Relaxed structures: FeRhS4

Films of FeRhS4 with (010) faces were cut to different thicknesses. Each has the bulk's composition, and bare surfaces. The in-plane lattice was held at the bulk's, and all atoms relaxed.

FeRhS4 (P21/c), relaxed in PBEsol:
{"group": "P2_1/c", "cell": {"a": 5.485, "b": 5.482, "c": 5.479, "beta": 90.22}, "sites": [["Fe", "2a", 0, 0, 0], ["Rh", "2d", 0.5, 0, 0.5], ["S", "4e", 0.1086, 0.1282, 0.6285], ["S", "4e", 0.3679, 0.6123, 0.6116]]}

The (010) surface of FeRhS4 (P21/c), 5.5 Å film, relaxed in PBEsol:
12
Lattice="5.4773 -0.0017 0 -0.023 5.4892 0 0 0 17.145" pbc="T T F"
S 0.716 0.615 6.588
S 2.097 3.498 6.609
Rh 0.031 2.716 7.26
Fe 2.664 5.455 7.356
S 3.33 2.038 7.641
S 4.775 4.887 7.8
S 2.036 4.888 9.345
S 0.591 2.039 9.504
Fe 5.402 5.454 9.789
Rh 2.77 2.715 9.885
S 4.836 3.497 10.536
S 3.455 0.614 10.557

The (010) surface of FeRhS4 (P21/c), 8.2 Å film, relaxed in PBEsol:
18
Lattice="5.4773 -0.0017 0 -0.023 5.4892 0 0 0 19.8862" pbc="T T F"
S 0.679 0.643 6.582
S 2.073 3.523 6.58
Rh 0.006 2.747 7.259
Fe 2.625 5.48 7.347
S 3.29 2.086 7.664
S 4.76 4.93 7.804
S 2.033 4.917 9.28
S 0.577 2.06 9.359
Fe 0 0 9.943
Rh 2.727 2.744 9.943
S 4.877 3.428 10.527
S 3.422 0.571 10.606
S 0.694 0.557 12.082
S 2.164 3.402 12.222
Fe 2.829 0.008 12.539
Rh 5.448 2.74 12.628
S 3.381 1.964 13.306
S 4.775 4.845 13.304

The (010) surface of FeRhS4 (P21/c), 11.0 Å film, spin-polarized, relaxed in PBEsol:
24
Lattice="5.4773 -0.0017 0 -0.023 5.4892 0 0 0 22.6274" pbc="T T F"
S 0.689 0.619 6.563
S 2.084 3.499 6.563
Rh 0.014 2.734 7.249
Fe 2.641 5.462 7.34
S 3.307 2.066 7.663
S 4.773 4.906 7.772
S 0.603 2.031 9.341
S 2.046 4.903 9.277
Rh 2.739 2.728 9.945
Fe 0.003 5.477 9.968
S 4.897 3.428 10.53
S 3.43 0.563 10.625
S 0.691 0.564 12.003
S 2.159 3.429 12.098
Rh 0 2.728 12.683
Fe 2.742 5.477 12.659
S 3.342 2.03 13.286
S 4.784 4.903 13.35
S 2.034 4.906 14.855
S 0.568 2.067 14.964
Fe 5.38 5.461 15.287
Rh 2.752 2.734 15.378
S 3.428 0.618 16.064
S 4.823 3.499 16.064
